Relaxed crystal structures

LaMnO3 (P21/c), relaxed in r2SCAN+U:
{"group": "P2_1/c", "cell": {"a": 5.541, "b": 5.598, "c": 9.568, "beta": 124.82}, "sites": [["La", "4e", 0.2583, 0.0351, 0.7508], ["Mn", "2a", 0, 0, 0], ["Mn", "2d", 0.5, 0, 0.5], ["O", "4e", 0.1696, 0.0123, 0.2434], ["O", "4e", 0.267, 0.7072, 0.04], ["O", "4e", 0.3207, 0.2142, 0.039]]}

Mn7O12 (P-1), relaxed in r2SCAN+U:
{"group": "P-1", "cell": {"a": 5.721, "b": 7.511, "c": 5.966, "alpha": 102.51, "beta": 61.46, "gamma": 79.02}, "sites": [["Mn", "2i", 0.7491, 0.1118, 0.4478], ["Mn", "1d", 0.5, 0, 0], ["Mn", "2i", 0.1559, 0.3318, 0.0124], ["Mn", "2i", 0.6647, 0.3323, 0.0149], ["O", "2i", 0.8206, 0.289, 0.2173], ["O", "2i", 0.1801, 0.9317, 0.2171], ["O", "2i", 0.6373, 0.9316, 0.2175], ["O", "2i", 0.3296, 0.2699, 0.2051], ["O", "2i", 0.0038, 0.6108, 0.1897], ["O", "2i", 0.4974, 0.612, 0.1971]]}
